Relaxed structures from a DFT study of these cases:
- the reaction MoCl5 → MoCl4* + Cl* on Cu2O(100) with 5.6 bridging OH per nm² (a model of copper's native oxide)
- the reaction O-H* + MoCl5 → O-MoCl4* + HCl on Cu2O(100) with 5.6 bridging OH per nm² (a model of copper's native oxide)
- MoCl5 adsorbed on Cu2O(100) with 5.6 bridging OH per nm² (a model of copper's native oxide)

They can include metastable forms and reference structures, such as a clean host or a free molecule. Learned potentials proposed many of the starting structures, and made any amorphous part.

A slab (Cu64H16O40), relaxed in r2SCAN+rVV10 with the first 56 atoms held:
120
Lattice="11.9648 0 0 0 11.9648 0 0 0 30" pbc="T T F"
H 2.984 0.804 6.008
H 8.967 0.816 6.012
H 5.975 3.802 6.002
H 11.955 3.81 6.005
H 2.991 6.791 6.003
H 8.97 6.787 6
H -0.001 9.783 6.015
H 5.982 9.79 6.003
O 5.976 2.989 6.521
O 11.957 2.994 6.521
O 2.989 5.976 6.522
O 8.971 5.975 6.521
O 5.98 8.975 6.521
O 11.962 8.967 6.53
O 2.984 11.954 6.526
O 8.966 11.963 6.525
Cu 1.565 0.014 7.71
Cu 4.402 0.014 7.711
Cu 7.549 0.019 7.712
Cu 10.384 0.017 7.71
Cu 1.411 3.013 7.706
Cu 4.558 3.011 7.706
Cu 7.394 3.013 7.707
Cu 10.54 3.014 7.707
Cu 1.57 6.001 7.706
Cu 4.406 5.999 7.708
Cu 7.552 5.999 7.706
Cu 10.388 6.001 7.708
Cu 1.416 8.988 7.714
Cu 4.563 8.997 7.706
Cu 7.397 8.995 7.708
Cu 10.542 8.988 7.713
O 5.975 0.001 8.656
O 2.984 2.988 8.651
O 8.967 2.99 8.653
O 5.98 5.982 8.652
O 11.962 5.983 8.652
O 2.992 8.972 8.655
O 8.968 8.971 8.656
O 11.957 11.963 8.655
Cu 2.983 1.487 9.714
Cu 5.978 1.505 9.71
Cu 8.969 1.488 9.714
Cu 11.958 1.503 9.708
Cu 2.985 4.491 9.708
Cu 5.98 4.481 9.716
Cu 8.97 4.493 9.71
Cu 11.96 4.482 9.714
Cu 2.989 7.469 9.715
Cu 5.978 7.486 9.708
Cu 8.969 7.469 9.718
Cu 11.961 7.485 9.71
Cu 2.986 10.476 9.71
Cu 5.977 10.464 9.718
Cu 8.969 10.476 9.71
Cu 11.958 10.46 9.715
O 5.974 2.99 10.792
O 11.95 2.99 10.787
O 2.997 5.977 10.789
O 8.986 5.978 10.791
O 5.974 8.971 10.791
O 11.951 8.97 10.792
O 2.992 11.962 10.792
O 8.977 11.962 10.789
Cu 1.475 2.982 11.863
Cu 4.477 2.983 11.861
Cu 7.463 2.986 11.869
Cu 10.462 2.985 11.867
Cu 1.511 5.975 11.868
Cu 4.498 5.975 11.85
Cu 7.498 5.975 11.869
Cu 10.476 5.975 11.869
Cu 1.477 8.969 11.866
Cu 4.478 8.968 11.861
Cu 7.463 8.965 11.868
Cu 10.462 8.965 11.869
Cu 1.506 11.957 11.873
Cu 4.49 11.958 11.857
Cu 7.491 11.959 11.869
Cu 10.467 11.957 11.868
O 2.974 2.977 12.926
O 8.963 2.984 12.928
O 0.015 5.974 12.931
O 5.994 5.974 12.922
O 2.977 8.97 12.928
O 8.962 8.962 12.929
O 0.006 11.954 12.93
O 5.989 11.959 12.925
Cu 3.013 1.404 13.875
Cu 8.974 1.417 13.879
Cu 0.007 1.562 13.875
Cu 5.98 1.564 13.875
Cu 0.009 4.401 13.875
Cu 5.976 4.403 13.872
Cu 3.034 4.553 13.869
Cu 8.99 4.55 13.881
Cu 3.034 7.393 13.87
Cu 8.99 7.396 13.881
Cu 0.01 7.546 13.877
Cu 5.976 7.546 13.871
Cu 0.008 10.383 13.877
Cu 5.981 10.387 13.874
Cu 3.016 10.544 13.875
Cu 8.973 10.53 13.878
O 8.916 11.956 15.045
O 6.008 2.985 15.054
O 11.939 2.981 15.057
O 3.063 5.972 15.059
O 8.946 5.973 15.051
O 6.011 8.965 15.052
O 11.941 8.964 15.061
O 3.023 11.956 15.074
H 3.911 5.972 15.522
H 3.864 11.956 15.548
H 0.775 2.981 15.595
H 5.206 2.983 15.59
H 9.725 5.974 15.619
H 0.779 8.964 15.597
H 5.21 8.967 15.59
H 9.689 11.955 15.622

A slab (Cl4Cu64H15MoO40, net moment 1 μB), relaxed in r2SCAN+rVV10 with the first 56 atoms held:
124
Lattice="11.9648 0 0 0 11.9648 0 0 0 30" pbc="T T F"
H 2.984 0.804 6.008
H 8.967 0.816 6.012
H 5.975 3.802 6.002
H 11.955 3.81 6.005
H 2.991 6.791 6.003
H 8.97 6.787 6
H -0.001 9.783 6.015
H 5.982 9.79 6.003
O 5.976 2.989 6.521
O 11.957 2.994 6.521
O 2.989 5.976 6.522
O 8.971 5.975 6.521
O 5.98 8.975 6.521
O 11.962 8.967 6.53
O 2.984 11.954 6.526
O 8.966 11.963 6.525
Cu 1.565 0.014 7.71
Cu 4.402 0.014 7.711
Cu 7.549 0.019 7.712
Cu 10.384 0.017 7.71
Cu 1.411 3.013 7.706
Cu 4.558 3.011 7.706
Cu 7.394 3.013 7.707
Cu 10.54 3.014 7.707
Cu 1.57 6.001 7.706
Cu 4.406 5.999 7.708
Cu 7.552 5.999 7.706
Cu 10.388 6.001 7.708
Cu 1.416 8.988 7.714
Cu 4.563 8.997 7.706
Cu 7.397 8.995 7.708
Cu 10.542 8.988 7.713
O 5.975 0.001 8.656
O 2.984 2.988 8.651
O 8.967 2.99 8.653
O 5.98 5.982 8.652
O 11.962 5.983 8.652
O 2.992 8.972 8.655
O 8.968 8.971 8.656
O 11.957 11.963 8.655
Cu 2.983 1.487 9.714
Cu 5.978 1.505 9.71
Cu 8.969 1.488 9.714
Cu 11.958 1.503 9.708
Cu 2.985 4.491 9.708
Cu 5.98 4.481 9.716
Cu 8.97 4.493 9.71
Cu 11.96 4.482 9.714
Cu 2.989 7.469 9.715
Cu 5.978 7.486 9.708
Cu 8.969 7.469 9.718
Cu 11.961 7.485 9.71
Cu 2.986 10.476 9.71
Cu 5.977 10.464 9.718
Cu 8.969 10.476 9.71
Cu 11.958 10.46 9.715
O 6.01 2.992 10.788
O 11.902 2.992 10.783
O 3.03 5.977 10.784
O 9.003 5.978 10.796
O 6.01 8.969 10.787
O 11.901 8.968 10.787
O 2.995 11.962 10.794
O 8.925 11.962 10.792
Cu 1.446 2.928 11.824
Cu 4.492 2.907 11.817
Cu 4.537 5.976 11.843
Cu 1.447 9.026 11.827
Cu 4.493 9.047 11.817
Cu 1.48 11.959 11.842
Cu 7.469 2.998 11.9
Cu 10.426 2.989 11.88
Cu 1.549 5.976 11.868
Cu 7.525 5.976 11.886
Cu 10.502 5.976 11.867
Cu 7.468 8.955 11.9
Cu 10.425 8.964 11.883
Cu 4.479 11.959 11.89
Cu 7.458 11.959 11.903
Cu 10.417 11.959 11.866
O 2.969 2.837 12.837
O 2.97 9.115 12.838
O 0.05 5.977 12.92
O 6.023 5.977 12.933
O 11.936 11.958 12.896
O 8.95 2.995 12.977
O 8.948 8.956 12.979
O 5.969 11.959 12.978
Cu 3.099 4.449 13.714
Cu 3.101 7.503 13.714
Cu 2.849 1.365 13.927
Cu 8.942 1.432 13.929
Cu 5.853 1.546 13.946
Cu 11.924 1.539 13.881
Cu 5.883 4.417 13.891
Cu 11.93 4.409 13.872
Cu 9.061 4.543 13.948
Cu 9.06 7.408 13.949
Cu 5.882 7.536 13.891
Cu 11.929 7.545 13.873
Cu 5.853 10.408 13.947
Cu 11.923 10.413 13.883
Cu 8.941 10.52 13.93
Cu 2.85 10.587 13.928
O 3.216 5.976 14.729
O 11.831 2.973 15.015
O 11.83 8.98 15.017
O 5.816 3.002 15.055
O 9.069 5.975 15.091
O 5.816 8.951 15.055
O 2.599 11.959 15.128
O 8.826 11.959 15.063
H 0.621 3.014 15.629
H 5.02 3.052 15.61
H 0.62 8.939 15.631
H 5.02 8.901 15.61
H 9.834 5.975 15.681
H 9.517 11.959 15.736
H 3.227 11.959 15.86
Cl 2.764 3.517 16.453
Mo 2.728 5.976 16.51
Cl 2.764 8.436 16.453
Cl 0.451 5.976 16.872
Cl 4.451 5.976 17.985

A slab (Cu64H16O40), relaxed in r2SCAN+rVV10 with the first 56 atoms held:
120
Lattice="11.9648 0 0 0 11.9648 0 0 0 30" pbc="T T F"
H 2.984 0.804 6.008
H 8.967 0.816 6.012
H 5.975 3.802 6.002
H 11.955 3.81 6.005
H 2.991 6.791 6.003
H 8.97 6.787 6
H -0.001 9.783 6.015
H 5.982 9.79 6.003
O 5.976 2.989 6.521
O 11.957 2.994 6.521
O 2.989 5.976 6.522
O 8.971 5.975 6.521
O 5.98 8.975 6.521
O 11.962 8.967 6.53
O 2.984 11.954 6.526
O 8.966 11.963 6.525
Cu 1.565 0.014 7.71
Cu 4.402 0.014 7.711
Cu 7.549 0.019 7.712
Cu 10.384 0.017 7.71
Cu 1.411 3.013 7.706
Cu 4.558 3.011 7.706
Cu 7.394 3.013 7.707
Cu 10.54 3.014 7.707
Cu 1.57 6.001 7.706
Cu 4.406 5.999 7.708
Cu 7.552 5.999 7.706
Cu 10.388 6.001 7.708
Cu 1.416 8.988 7.714
Cu 4.563 8.997 7.706
Cu 7.397 8.995 7.708
Cu 10.542 8.988 7.713
O 5.975 0.001 8.656
O 2.984 2.988 8.651
O 8.967 2.99 8.653
O 5.98 5.982 8.652
O 11.962 5.983 8.652
O 2.992 8.972 8.655
O 8.968 8.971 8.656
O 11.957 11.963 8.655
Cu 2.983 1.487 9.714
Cu 5.978 1.505 9.71
Cu 8.969 1.488 9.714
Cu 11.958 1.503 9.708
Cu 2.985 4.491 9.708
Cu 5.98 4.481 9.716
Cu 8.97 4.493 9.71
Cu 11.96 4.482 9.714
Cu 2.989 7.469 9.715
Cu 5.978 7.486 9.708
Cu 8.969 7.469 9.718
Cu 11.961 7.485 9.71
Cu 2.986 10.476 9.71
Cu 5.977 10.464 9.718
Cu 8.969 10.476 9.71
Cu 11.958 10.46 9.715
O 0.006 2.99 10.788
O 5.985 2.99 10.793
O 2.972 5.977 10.791
O 8.964 5.978 10.794
O 5.983 8.971 10.792
O 11.962 8.97 10.792
O 2.984 11.962 10.789
O 8.964 11.962 10.791
Cu 1.495 2.987 11.868
Cu 4.498 2.986 11.87
Cu 7.481 2.982 11.862
Cu 10.485 2.989 11.868
Cu 1.483 5.977 11.873
Cu 4.462 5.976 11.868
Cu 7.467 5.975 11.863
Cu 10.448 5.976 11.879
Cu 1.489 8.966 11.868
Cu 4.496 8.968 11.871
Cu 7.477 8.973 11.863
Cu 10.476 8.965 11.873
Cu 1.497 11.958 11.867
Cu 4.475 11.959 11.863
Cu 7.477 11.961 11.872
Cu 10.457 11.959 11.861
O 2.998 2.985 12.93
O 8.983 2.98 12.926
O 5.964 5.977 12.928
O 11.949 5.978 12.938
O 2.994 8.967 12.928
O 8.975 8.972 12.931
O 5.973 11.959 12.928
O 11.96 11.958 12.922
Cu 2.989 1.411 13.875
Cu 8.973 1.408 13.873
Cu 0.014 1.561 13.874
Cu 6.001 1.571 13.868
Cu -0.001 4.404 13.882
Cu 6.017 4.406 13.88
Cu 2.978 4.558 13.874
Cu 8.949 4.554 13.871
Cu 2.982 7.393 13.873
Cu 8.953 7.398 13.875
Cu 5.991 7.548 13.88
Cu 11.953 7.551 13.883
Cu 0.006 10.392 13.876
Cu 5.975 10.382 13.868
Cu 2.992 10.541 13.874
Cu 8.979 10.545 13.876
O 6 2.984 15.064
O 11.927 2.977 15.055
O 2.932 5.976 15.059
O 8.966 5.975 15.053
O 5.96 8.969 15.065
O 11.91 8.977 15.057
O 2.948 11.958 15.061
O 8.93 11.96 15.065
H 0.752 2.985 15.608
H 6.821 2.955 15.571
H 3.729 5.975 15.602
H 8.153 5.976 15.571
H 0.733 8.968 15.614
H 6.779 8.997 15.576
H 3.751 11.959 15.597
H 9.734 11.963 15.6

A slab (Cl5Cu64H16MoO40, net moment 3 μB), relaxed in r2SCAN+rVV10 with the first 56 atoms held:
126
Lattice="11.9648 0 0 0 11.9648 0 0 0 30" pbc="T T F"
H 2.984 0.804 6.008
H 8.967 0.816 6.012
H 5.975 3.802 6.002
H 11.955 3.81 6.005
H 2.991 6.791 6.003
H 8.97 6.787 6
H -0.001 9.783 6.015
H 5.982 9.79 6.003
O 5.976 2.989 6.521
O 11.957 2.994 6.521
O 2.989 5.976 6.522
O 8.971 5.975 6.521
O 5.98 8.975 6.521
O 11.962 8.967 6.53
O 2.984 11.954 6.526
O 8.966 11.963 6.525
Cu 1.565 0.014 7.71
Cu 4.402 0.014 7.711
Cu 7.549 0.019 7.712
Cu 10.384 0.017 7.71
Cu 1.411 3.013 7.706
Cu 4.558 3.011 7.706
Cu 7.394 3.013 7.707
Cu 10.54 3.014 7.707
Cu 1.57 6.001 7.706
Cu 4.406 5.999 7.708
Cu 7.552 5.999 7.706
Cu 10.388 6.001 7.708
Cu 1.416 8.988 7.714
Cu 4.563 8.997 7.706
Cu 7.397 8.995 7.708
Cu 10.542 8.988 7.713
O 5.975 0.001 8.656
O 2.984 2.988 8.651
O 8.967 2.99 8.653
O 5.98 5.982 8.652
O 11.962 5.983 8.652
O 2.992 8.972 8.655
O 8.968 8.971 8.656
O 11.957 11.963 8.655
Cu 2.983 1.487 9.714
Cu 5.978 1.505 9.71
Cu 8.969 1.488 9.714
Cu 11.958 1.503 9.708
Cu 2.985 4.491 9.708
Cu 5.98 4.481 9.716
Cu 8.97 4.493 9.71
Cu 11.96 4.482 9.714
Cu 2.989 7.469 9.715
Cu 5.978 7.486 9.708
Cu 8.969 7.469 9.718
Cu 11.961 7.485 9.71
Cu 2.986 10.476 9.71
Cu 5.977 10.464 9.718
Cu 8.969 10.476 9.71
Cu 11.958 10.46 9.715
O 0.026 2.99 10.786
O 6.027 2.99 10.796
O 2.966 5.977 10.782
O 8.985 5.98 10.794
O 5.983 8.971 10.785
O 11.903 8.969 10.792
O 3.014 11.96 10.788
O 8.917 11.962 10.792
Cu 1.492 0.001 11.822
Cu 10.443 0 11.814
Cu 1.542 2.982 11.833
Cu 4.47 5.93 11.835
Cu 7.471 5.972 11.837
Cu 1.447 8.95 11.838
Cu 4.487 8.937 11.841
Cu 7.44 0.028 11.891
Cu 4.474 0.065 11.905
Cu 4.58 2.983 11.927
Cu 7.489 3.049 11.908
Cu 10.508 3.022 11.868
Cu 1.488 5.959 11.876
Cu 10.471 5.978 11.878
Cu 7.427 8.963 11.91
Cu 10.415 8.968 11.878
O 3.038 2.962 12.901
O 9.013 3.068 12.937
O 5.97 5.878 12.873
O 2.971 8.944 12.863
O 11.944 11.962 12.866
O 5.962 0.129 12.986
O 11.962 5.957 12.95
O 8.923 8.976 12.961
Cu 9.2 1.488 13.847
Cu 6.28 1.745 13.833
Cu 11.94 10.408 13.848
Cu 2.786 10.481 13.841
Cu 2.772 1.397 13.865
Cu 0.051 1.545 13.865
Cu 0.074 4.407 13.924
Cu 2.961 4.533 13.871
Cu 9.053 4.618 13.918
Cu 2.986 7.4 13.852
Cu 5.769 7.423 13.904
Cu 9.005 7.426 13.924
Cu 11.939 7.516 13.908
Cu 5.777 10.499 13.873
Cu 9.119 10.531 13.898
Cu 6.193 4.44 14.082
O 9.443 0.034 14.931
O 5.473 8.993 14.857
O 0.038 2.958 15.047
O 2.897 5.986 15.008
O 11.839 8.98 15.009
O 2.455 11.891 14.96
O 9.081 6.019 15.093
O 6.652 2.952 15.277
H 7.623 2.942 15.429
H 3.691 5.959 15.573
H 8.255 6.021 15.615
H 0.788 2.939 15.656
H 5.9 8.947 15.721
H 0.567 8.993 15.68
H 3.079 11.926 15.7
H 8.953 0.144 15.763
Cl 6.021 5.999 16.001
Cl 3.692 2.781 16.056
Cl 5.263 11.807 16.763
Mo 5.83 2.047 16.879
Cl 8.117 1.566 17.358
Cl 5.488 3.009 18.87

A slab (Cu64H16O40), relaxed in r2SCAN+rVV10 with the first 56 atoms held:
120
Lattice="11.9648 0 0 0 11.9648 0 0 0 30" pbc="T T F"
H 2.984 0.804 6.008
H 8.967 0.816 6.012
H 5.975 3.802 6.002
H 11.955 3.81 6.005
H 2.991 6.791 6.003
H 8.97 6.787 6
H -0.001 9.783 6.015
H 5.982 9.79 6.003
O 5.976 2.989 6.521
O 11.957 2.994 6.521
O 2.989 5.976 6.522
O 8.971 5.975 6.521
O 5.98 8.975 6.521
O 11.962 8.967 6.53
O 2.984 11.954 6.526
O 8.966 11.963 6.525
Cu 1.565 0.014 7.71
Cu 4.402 0.014 7.711
Cu 7.549 0.019 7.712
Cu 10.384 0.017 7.71
Cu 1.411 3.013 7.706
Cu 4.558 3.011 7.706
Cu 7.394 3.013 7.707
Cu 10.54 3.014 7.707
Cu 1.57 6.001 7.706
Cu 4.406 5.999 7.708
Cu 7.552 5.999 7.706
Cu 10.388 6.001 7.708
Cu 1.416 8.988 7.714
Cu 4.563 8.997 7.706
Cu 7.397 8.995 7.708
Cu 10.542 8.988 7.713
O 5.975 0.001 8.656
O 2.984 2.988 8.651
O 8.967 2.99 8.653
O 5.98 5.982 8.652
O 11.962 5.983 8.652
O 2.992 8.972 8.655
O 8.968 8.971 8.656
O 11.957 11.963 8.655
Cu 2.983 1.487 9.714
Cu 5.978 1.505 9.71
Cu 8.969 1.488 9.714
Cu 11.958 1.503 9.708
Cu 2.985 4.491 9.708
Cu 5.98 4.481 9.716
Cu 8.97 4.493 9.71
Cu 11.96 4.482 9.714
Cu 2.989 7.469 9.715
Cu 5.978 7.486 9.708
Cu 8.969 7.469 9.718
Cu 11.961 7.485 9.71
Cu 2.986 10.476 9.71
Cu 5.977 10.464 9.718
Cu 8.969 10.476 9.71
Cu 11.958 10.46 9.715
O 5.974 2.99 10.791
O 11.962 2.989 10.788
O 2.984 5.977 10.788
O 8.977 5.978 10.794
O 5.971 8.971 10.79
O 11.95 8.97 10.792
O 2.992 11.961 10.791
O 8.968 11.963 10.791
Cu 1.486 2.978 11.866
Cu 4.483 2.977 11.866
Cu 7.467 2.987 11.863
Cu 10.471 2.996 11.862
Cu 1.496 5.974 11.866
Cu 4.475 5.971 11.864
Cu 7.481 5.982 11.861
Cu 10.466 5.98 11.872
Cu 1.474 8.961 11.868
Cu 4.475 8.967 11.86
Cu 7.455 8.975 11.873
Cu 10.456 8.97 11.865
Cu 1.504 11.956 11.87
Cu 4.483 11.957 11.868
Cu 7.481 11.962 11.869
Cu 10.464 11.957 11.858
O 2.985 2.965 12.928
O 8.969 3.002 12.925
O 0.001 5.978 12.933
O 5.979 5.976 12.923
O 2.974 8.958 12.925
O 8.956 8.979 12.931
O 5.983 11.957 12.93
O 11.962 11.952 12.926
Cu 2.995 1.396 13.878
Cu 8.997 1.431 13.874
Cu 5.977 1.568 13.87
Cu 11.94 1.557 13.879
Cu 0.009 4.401 13.87
Cu 5.999 4.41 13.881
Cu 2.976 4.539 13.869
Cu 8.94 4.57 13.88
Cu 3 7.39 13.878
Cu 8.965 7.401 13.868
Cu 5.932 7.542 13.88
Cu 11.951 7.552 13.876
Cu 5.972 10.381 13.869
Cu 11.929 10.388 13.887
Cu 2.983 10.526 13.876
Cu 8.983 10.555 13.874
O 2.93 5.962 15.043
O 8.977 0.013 15.059
O 0.025 2.98 15.053
O 5.945 2.987 15.055
O 8.981 5.989 15.065
O 0.005 8.968 15.065
O 5.983 8.963 15.058
O 3.057 11.941 15.056
H 9.799 0.003 15.565
H 6.737 2.95 15.604
H 11.19 3.018 15.592
H 3.704 5.933 15.617
H 8.166 6.021 15.581
H 11.168 8.931 15.6
H 5.175 9.005 15.585
H 2.282 11.952 15.63

A slab (Cl5Cu64H16MoO40, net moment 1 μB), relaxed in r2SCAN+rVV10 with the first 56 atoms held:
126
Lattice="11.9648 0 0 0 11.9648 0 0 0 30" pbc="T T F"
H 2.984 0.804 6.008
H 8.967 0.816 6.012
H 5.975 3.802 6.002
H 11.955 3.81 6.005
H 2.991 6.791 6.003
H 8.97 6.787 6
H -0.001 9.783 6.015
H 5.982 9.79 6.003
O 5.976 2.989 6.521
O 11.957 2.994 6.521
O 2.989 5.976 6.522
O 8.971 5.975 6.521
O 5.98 8.975 6.521
O 11.962 8.967 6.53
O 2.984 11.954 6.526
O 8.966 11.963 6.525
Cu 1.565 0.014 7.71
Cu 4.402 0.014 7.711
Cu 7.549 0.019 7.712
Cu 10.384 0.017 7.71
Cu 1.411 3.013 7.706
Cu 4.558 3.011 7.706
Cu 7.394 3.013 7.707
Cu 10.54 3.014 7.707
Cu 1.57 6.001 7.706
Cu 4.406 5.999 7.708
Cu 7.552 5.999 7.706
Cu 10.388 6.001 7.708
Cu 1.416 8.988 7.714
Cu 4.563 8.997 7.706
Cu 7.397 8.995 7.708
Cu 10.542 8.988 7.713
O 5.975 0.001 8.656
O 2.984 2.988 8.651
O 8.967 2.99 8.653
O 5.98 5.982 8.652
O 11.962 5.983 8.652
O 2.992 8.972 8.655
O 8.968 8.971 8.656
O 11.957 11.963 8.655
Cu 2.983 1.487 9.714
Cu 5.978 1.505 9.71
Cu 8.969 1.488 9.714
Cu 11.958 1.503 9.708
Cu 2.985 4.491 9.708
Cu 5.98 4.481 9.716
Cu 8.97 4.493 9.71
Cu 11.96 4.482 9.714
Cu 2.989 7.469 9.715
Cu 5.978 7.486 9.708
Cu 8.969 7.469 9.718
Cu 11.961 7.485 9.71
Cu 2.986 10.476 9.71
Cu 5.977 10.464 9.718
Cu 8.969 10.476 9.71
Cu 11.958 10.46 9.715
O 6.019 2.993 10.791
O 11.958 2.992 10.788
O 3.007 5.975 10.79
O 8.964 5.983 10.786
O 6.019 8.968 10.801
O 11.895 8.968 10.793
O 2.988 11.961 10.784
O 8.94 11.959 10.786
Cu 10.476 0.005 11.789
Cu 1.499 5.95 11.846
Cu 10.454 5.981 11.848
Cu 1.451 8.937 11.833
Cu 4.495 8.929 11.836
Cu 1.481 11.941 11.835
Cu 7.417 11.954 11.813
Cu 7.509 2.927 11.871
Cu 10.478 2.923 11.889
Cu 1.502 2.963 11.852
Cu 4.529 2.961 11.865
Cu 4.503 5.957 11.867
Cu 7.503 6.015 11.887
Cu 10.462 9.07 11.947
Cu 4.475 11.942 11.859
Cu 7.435 9.071 11.969
O 3.018 2.935 12.901
O 11.95 5.948 12.892
O 6.007 6.009 12.939
O 2.972 8.895 12.868
O 5.966 11.849 12.925
O 11.937 11.907 12.88
O 8.985 2.834 12.965
O 8.95 9.201 13.06
Cu 8.932 1.098 13.662
H 8.978 9.993 13.658
Cu 0.094 1.518 13.836
Cu 9.061 4.452 13.842
Cu 5.692 10.269 13.841
Cu 2.936 10.463 13.832
Cu 2.983 1.371 13.861
Cu 6.061 1.472 13.866
Cu 0.044 4.385 13.854
Cu 6.119 4.428 13.864
Cu 2.973 4.497 13.859
Cu 2.974 7.339 13.854
Cu 0.082 7.497 13.862
Cu 5.77 7.533 13.923
Cu 9.114 7.529 13.91
Cu 0.174 10.367 13.872
O 9.021 11.458 14.529
O 9.271 5.966 14.874
O 0.231 2.955 14.983
O 6.098 2.961 14.957
O 2.892 5.921 15.026
O 0.375 8.909 14.99
O 3.025 11.885 14.999
O 5.619 8.907 15.19
H 6.87 2.9 15.54
H 11.479 2.894 15.632
H 4.758 8.961 15.626
H 2.272 11.901 15.605
H 3.626 5.885 15.651
H 8.747 5.974 15.682
H 11.686 8.969 15.702
Cu 7.162 9.884 16.016
Mo 9.17 11.844 16.3
Cl 11.525 11.812 16.284
Cl 6.662 0.044 16.396
Cl 9.191 2.266 16.382
Cl 9.192 9.204 16.398
Cl 9.06 11.609 18.604

A slab (Cl5Cu64H16MoO40, net moment 1 μB), relaxed in r2SCAN+rVV10 with the first 56 atoms held:
126
Lattice="11.9648 0 0 0 11.9648 0 0 0 30" pbc="T T F"
H 2.984 0.804 6.008
H 8.967 0.816 6.012
H 5.975 3.802 6.002
H 11.955 3.81 6.005
H 2.991 6.791 6.003
H 8.97 6.787 6
H -0.001 9.783 6.015
H 5.982 9.79 6.003
O 5.976 2.989 6.521
O 11.957 2.994 6.521
O 2.989 5.976 6.522
O 8.971 5.975 6.521
O 5.98 8.975 6.521
O 11.962 8.967 6.53
O 2.984 11.954 6.526
O 8.966 11.963 6.525
Cu 1.565 0.014 7.71
Cu 4.402 0.014 7.711
Cu 7.549 0.019 7.712
Cu 10.384 0.017 7.71
Cu 1.411 3.013 7.706
Cu 4.558 3.011 7.706
Cu 7.394 3.013 7.707
Cu 10.54 3.014 7.707
Cu 1.57 6.001 7.706
Cu 4.406 5.999 7.708
Cu 7.552 5.999 7.706
Cu 10.388 6.001 7.708
Cu 1.416 8.988 7.714
Cu 4.563 8.997 7.706
Cu 7.397 8.995 7.708
Cu 10.542 8.988 7.713
O 5.975 0.001 8.656
O 2.984 2.988 8.651
O 8.967 2.99 8.653
O 5.98 5.982 8.652
O 11.962 5.983 8.652
O 2.992 8.972 8.655
O 8.968 8.971 8.656
O 11.957 11.963 8.655
Cu 2.983 1.487 9.714
Cu 5.978 1.505 9.71
Cu 8.969 1.488 9.714
Cu 11.958 1.503 9.708
Cu 2.985 4.491 9.708
Cu 5.98 4.481 9.716
Cu 8.97 4.493 9.71
Cu 11.96 4.482 9.714
Cu 2.989 7.469 9.715
Cu 5.978 7.486 9.708
Cu 8.969 7.469 9.718
Cu 11.961 7.485 9.71
Cu 2.986 10.476 9.71
Cu 5.977 10.464 9.718
Cu 8.969 10.476 9.71
Cu 11.958 10.46 9.715
O 5.999 2.991 10.793
O 11.96 2.992 10.787
O 2.97 5.976 10.79
O 8.948 5.985 10.787
O 6.056 8.967 10.801
O 11.909 8.966 10.797
O 3 11.961 10.782
O 8.953 11.96 10.784
Cu 7.439 0.013 11.826
Cu 10.495 0.004 11.781
Cu 1.477 8.935 11.826
Cu 4.535 8.93 11.835
Cu 1.498 11.933 11.835
Cu 7.494 2.921 11.867
Cu 10.47 2.934 11.871
Cu 1.494 2.958 11.857
Cu 4.51 2.952 11.871
Cu 4.467 5.913 11.858
Cu 1.465 5.962 11.852
Cu 7.47 5.954 11.863
Cu 10.431 5.994 11.854
Cu 4.488 11.949 11.854
Cu 7.47 9.122 11.969
Cu 10.481 9.084 11.959
O 3 2.93 12.915
O 8.981 2.858 12.945
O 5.977 5.89 12.917
O 11.918 5.983 12.906
O 3.007 8.888 12.854
O 5.976 11.877 12.922
O 11.955 11.878 12.875
O 8.977 9.281 13.069
H 9.031 10.107 13.645
Cu 9.039 1.124 13.658
Cu 0.03 1.489 13.832
Cu 11.947 4.412 13.849
Cu 8.953 4.478 13.825
Cu 2.988 7.334 13.844
Cu 2.968 10.453 13.824
Cu 2.979 1.37 13.876
Cu 6.05 1.462 13.911
Cu 6.099 4.34 13.897
Cu 2.944 4.49 13.87
Cu 5.801 7.428 13.887
Cu 0.153 7.514 13.881
Cu 0.231 10.349 13.875
Cu 5.725 10.313 13.867
Cu 8.851 7.639 13.974
O 9.167 11.466 14.499
O 9.003 6.021 14.839
O 0.123 2.956 14.942
O 6.073 2.912 15.042
O 2.861 5.922 15.023
O 0.494 8.914 15.01
O 3.029 11.874 14.994
O 5.673 8.85 15.094
H 6.866 2.837 15.597
H 11.363 2.892 15.585
H 2.278 11.871 15.603
H 3.573 5.876 15.671
H 8.519 5.966 15.67
H 4.911 8.896 15.686
H 11.822 8.971 15.736
Cu 7.423 9.254 15.801
Cl 9.111 2.227 16.251
Cl 6.785 11.619 16.31
Mo 9.259 11.763 16.322
Cl 11.629 11.869 16.323
Cl 9.43 9.232 16.534
Cl 9.109 11.793 18.641
